Relaxed structures: I4/mmm Ba2SnO4(001) on Pm-3m RbMnF3(100)

2 cells of Ba2SnO4(001) on 1 of RbMnF3(100), with [110] along [011]; the film is strained by +1.4% and +1.4% in the plane and −0.7% along its normal. The learned potential PET-MAD placed the film on the substrate, for up to three pairs of terminations. DFT then relaxed up to 6 Å on each side of the interface, with the rest of the substrate held and the rest of the film rigid, and the same atoms of each slab alone.

The interface (12 Ba, 30 F, 10 Mn, 24 O, 10 Rb and 6 Sn atoms), relaxed in r2SCAN+rVV10:
92
Lattice="5.9398 0 0 0 5.9398 0 0 0 51.2" pbc="T T F"
Rb 2.974 0.003 6.942
F 5.937 0.001 6.887
Rb -0.001 2.969 6.943
F 2.97 2.969 6.888
Mn 2.968 2.968 8.848
Mn 5.939 5.938 8.848
F 1.486 1.484 8.868
F 4.454 1.485 8.868
F 1.483 4.454 8.867
F 4.457 4.453 8.869
Rb 2.969 0.001 10.889
F 2.97 2.97 10.867
Rb 5.939 2.97 10.89
F 0 5.939 10.866
Mn 0 0 12.869
F 1.485 1.485 12.869
F 4.455 1.485 12.869
Mn 2.97 2.97 12.869
F 1.485 4.455 12.869
F 4.455 4.455 12.869
F 0 0 14.969
Rb 2.97 0 14.969
Rb 0 2.97 14.969
F 2.97 2.97 14.969
Mn 0 0 17.069
F 1.485 1.485 17.069
F 4.455 1.485 17.069
Mn 2.97 2.97 17.069
F 1.485 4.455 17.069
F 4.455 4.455 17.069
F 0 0 19.169
Rb 2.97 0 19.169
Rb 0 2.97 19.169
F 2.97 2.97 19.169
F 1.483 1.483 21.214
F 4.453 1.485 21.213
Mn 2.969 2.969 21.229
F 1.485 4.453 21.214
F 4.455 4.455 21.214
Mn 5.939 5.939 21.229
Rb 5.937 2.969 23.236
Rb 2.968 5.939 23.236
F 5.937 0 23.288
F 2.968 2.967 23.288
F 1.481 1.483 25.297
F 4.451 1.483 25.298
F 1.481 4.453 25.294
F 4.451 4.453 25.295
Mn 2.966 2.968 25.381
Mn 5.936 5.938 25.381
O 2.965 2.971 27.366
Ba 5.936 2.969 27.372
Ba 2.965 5.937 27.372
O 5.936 5.935 27.366
O 1.48 1.483 29.352
O 4.45 1.483 29.351
Sn 2.965 2.968 29.388
O 1.48 4.453 29.355
O 4.45 4.453 29.354
Sn 5.935 5.938 29.388
Ba 5.935 2.967 31.271
Ba 2.965 5.938 31.271
O 5.935 0 31.427
O 2.966 2.966 31.427
O 5.935 2.966 33.888
O 2.965 5.935 33.888
Ba 2.965 2.969 34.022
Ba 5.935 5.939 34.022
O 1.48 1.482 35.946
O 4.451 1.481 35.946
Sn 5.935 2.967 35.946
O 1.481 4.451 35.946
O 4.45 4.452 35.946
Sn 2.965 5.937 35.946
Ba 2.966 2.968 37.869
Ba 5.936 5.938 37.869
O 5.935 2.966 38.005
O 2.965 5.936 38.005
O 2.967 2.969 40.466
O 5.937 5.939 40.466
Ba 5.933 2.969 40.604
Ba 2.963 5.938 40.604
O 1.481 1.482 42.521
O 4.45 1.482 42.52
Sn 2.966 2.967 42.523
O 1.48 4.452 42.52
O 4.451 4.452 42.521
Sn 5.936 5.937 42.523
Ba 0 2.969 44.434
Ba 2.97 5.939 44.434
O 2.966 2.966 44.55
O 5.936 5.936 44.55

The strained slab of I4/mmm Ba2SnO4(001) alone (12 Ba, 24 O and 6 Sn atoms), relaxed in r2SCAN+rVV10:
42
Lattice="5.9398 0 0 0 5.9398 0 0 0 30.24" pbc="T T F"
O 2.967 2.968 6.508
O 5.937 5.938 6.508
Ba 2.967 0.001 6.64
Ba 5.937 2.971 6.64
Sn 5.937 0 8.535
O 1.482 1.485 8.54
O 4.452 1.485 8.54
Sn 2.967 2.97 8.535
O 1.482 4.455 8.54
O 4.451 4.455 8.54
Ba 2.966 0.001 10.463
Ba 5.936 2.97 10.463
O 5.936 -0.001 10.591
O 2.966 2.969 10.591
O 5.936 2.968 13.064
O 2.966 5.938 13.064
Ba 5.936 0.001 13.198
Ba 2.966 2.971 13.198
O 1.481 1.484 15.122
O 4.452 1.483 15.122
Sn 5.937 2.969 15.122
O 1.482 4.453 15.122
O 4.451 4.454 15.122
Sn 2.967 5.939 15.122
Ba 5.937 0.001 17.044
Ba 2.967 2.97 17.044
O 5.936 2.969 17.181
O 2.966 5.938 17.181
O 5.938 0.001 19.642
O 2.968 2.971 19.642
Ba 2.964 0.001 19.78
Ba 5.934 2.971 19.78
Sn 5.937 0 21.699
O 1.482 1.485 21.697
O 4.451 1.484 21.695
Sn 2.967 2.97 21.699
O 1.482 4.454 21.695
O 4.452 4.455 21.697
Ba 2.971 0.001 23.61
Ba 0.001 2.971 23.61
O 2.967 2.968 23.726
O 5.937 5.938 23.726

The interface (12 Ba, 30 F, 10 Mn, 24 O, 10 Rb and 6 Sn atoms), relaxed in r2SCAN+rVV10:
92
Lattice="5.9398 0 0 0 5.9398 0 0 0 51.84" pbc="T T F"
F 4.606 1.336 6.801
F 1.64 1.644 6.802
F 4.3 4.301 6.801
F 1.327 4.615 6.801
Mn 2.978 2.962 6.912
Mn 5.931 5.936 6.911
Rb 2.966 0 8.823
Rb 0.004 2.971 8.823
F 5.935 0 8.914
F 2.972 2.969 8.915
F 1.486 1.484 10.894
F 4.451 1.486 10.896
Mn 2.969 2.968 10.909
F 1.484 4.454 10.894
F 4.456 4.455 10.896
Mn 5.937 5.938 10.909
F 0 0 12.901
Rb 2.97 0 12.901
Rb 0 2.97 12.901
F 2.97 2.97 12.901
Mn 0 0 15.001
F 1.485 1.485 15.001
F 4.455 1.485 15.001
Mn 2.97 2.97 15.001
F 1.485 4.455 15.001
F 4.455 4.455 15.001
F 0 0 17.101
Rb 2.97 0 17.101
Rb 0 2.97 17.101
F 2.97 2.97 17.101
Mn 0 0 19.201
F 1.485 1.485 19.201
F 4.455 1.485 19.201
Mn 2.97 2.97 19.201
F 1.485 4.455 19.201
F 4.455 4.455 19.201
Rb 2.97 0 21.233
Rb 0.001 2.97 21.234
F 0.001 0 21.262
F 2.971 2.969 21.262
F 1.487 1.485 23.281
F 4.457 1.484 23.282
Mn 2.971 2.969 23.328
F 1.486 4.455 23.281
F 4.456 4.454 23.281
Mn 0.001 5.939 23.328
Rb 0.002 2.969 25.24
Rb 2.972 5.938 25.239
F 2.972 2.969 25.408
F 0.002 5.938 25.408
O 0.007 2.963 27.914
O 2.977 5.936 27.914
Ba 2.976 2.965 28.059
Ba 0.006 5.936 28.059
O 1.492 1.48 29.947
O 4.462 1.48 29.947
Sn 0.007 2.965 29.944
O 1.492 4.45 29.945
O 4.462 4.45 29.946
Sn 2.977 5.935 29.944
Ba 2.977 2.965 31.859
Ba 0.007 5.934 31.859
O 0.007 2.966 31.995
O 2.977 5.933 31.995
O 2.977 2.962 34.463
O 0.007 5.932 34.463
Ba 0.007 2.965 34.598
Ba 2.977 5.935 34.598
O 1.493 1.477 36.521
O 4.462 1.478 36.521
Sn 2.977 2.963 36.521
O 1.492 4.448 36.521
O 4.463 4.447 36.521
Sn 0.007 5.933 36.521
Ba 0.008 2.965 38.444
Ba 2.978 5.934 38.444
O 2.977 2.963 38.58
O 0.007 5.932 38.58
O 0.009 2.965 41.041
O 2.979 5.935 41.041
Ba 2.975 2.965 41.179
Ba 0.005 5.935 41.179
O 1.492 1.478 43.095
O 4.463 1.479 43.096
Sn 0.008 2.964 43.098
O 1.493 4.449 43.096
O 4.462 4.448 43.095
Sn 2.978 5.934 43.098
Ba 2.981 2.965 45.01
Ba 0.012 5.935 45.01
O 0.008 2.962 45.125
O 2.978 5.932 45.125
